Relaxed structures from a DFT study of the aqueous cleavage of the Ta-N bond of TaO(OH)2-NHTaO(OH)2 (a cluster model of the oxidised surface of a nitride of Ta) by HF; 3 further explicit waters

They can include metastable forms and fragments. Learned potentials proposed many of the starting structures.

The reactants' complex (1 F, 12 H, 1 N, 9 O and 2 Ta atoms, singlet), relaxed in B3LYP-D4 in a continuum of water:
25
pbc="F F F"
O -2.402 -0.116 0.019
Ta -1.485 0.193 1.492
O -2.349 -0.49 3.082
O -1.768 2.073 1.833
N 0.571 0.69 0.962
Ta 1.229 1.146 -1.153
O 2.472 2.324 -0.731
O -0.305 2.326 -1.317
O 2.392 -0.66 -0.653
F 0.815 -2.567 -0.436
O 1.753 0.836 -3.02
O -0.451 -1.753 1.535
O -0.332 -0.567 -1.755
H -3.155 -1.028 3.059
H -1.915 2.737 1.142
H 1.221 0.007 1.363
H -1.196 1.972 -1.456
H 0.069 -2.128 0.73
H -1.198 -0.425 -1.31
H 1.84 -1.517 -0.546
H 0.781 1.57 1.445
H 3.106 -0.854 -1.283
H -0.953 -2.482 1.931
H 1.279 0.153 -3.518
H -0.021 -1.442 -1.412

The products' complex (1 F, 12 H, 1 N, 9 O and 2 Ta atoms, singlet), relaxed in B3LYP-D4 in a continuum of water:
25
pbc="F F F"
O 1.829 3.665 -0.205
Ta 1.085 2.075 -0.038
O 2.06 0.745 -1.038
O -0.774 2.091 0.689
N -0.097 2.282 -2
Ta -0.343 -2.191 0.602
O -1.699 -0.393 0.59
O 0.714 -3.82 0.541
O 0.736 -1.119 1.72
F -1.767 -2.727 -0.672
O 0.515 -1.462 -1.051
O 1.714 1.359 1.717
O -1.489 -2.927 1.999
H 1.589 -0.132 -1.109
H -1.433 2.748 0.418
H -0.629 1.429 -2.202
H 1.473 -3.88 -0.059
H -2.317 -3.418 1.905
H -1.368 0.553 0.644
H 0.147 -1.646 -1.927
H 0.522 2.435 -2.802
H 1.607 1.886 2.523
H -2.404 -0.408 -0.076
H -0.771 3.053 -1.993
H 1.098 -0.197 1.824

An intermediate (1 F, 12 H, 1 N, 9 O and 2 Ta atoms, singlet), relaxed in B3LYP-D4 in a continuum of water:
25
pbc="F F F"
O 2.14 -2.597 0.194
Ta 0.373 -1.809 0.045
O -1.612 -1.725 -0.124
O 0.148 -2.943 -1.571
N 0.834 0.004 -0.472
Ta -0.077 1.898 -0.3
O 0.383 2.371 1.476
O -0.544 1.407 -2.537
O -1.7 0.959 0.089
F 1.661 2.453 -1.067
O -0.889 3.57 -0.864
O 0.134 -1.751 1.997
O 0.069 0.591 3.409
H -2.053 -2.098 -0.901
H 0.94 -3.365 -1.936
H 2.573 -3.334 -0.26
H -0.452 2.121 -3.19
H -0.078 0.639 -2.907
H 0.257 1.738 2.247
H 0.066 -0.273 2.927
H 1.773 0.079 -0.879
H -1.885 -0.009 0.021
H -0.145 -2.515 2.524
H -1.106 3.932 -1.735
H -0.81 0.656 3.812
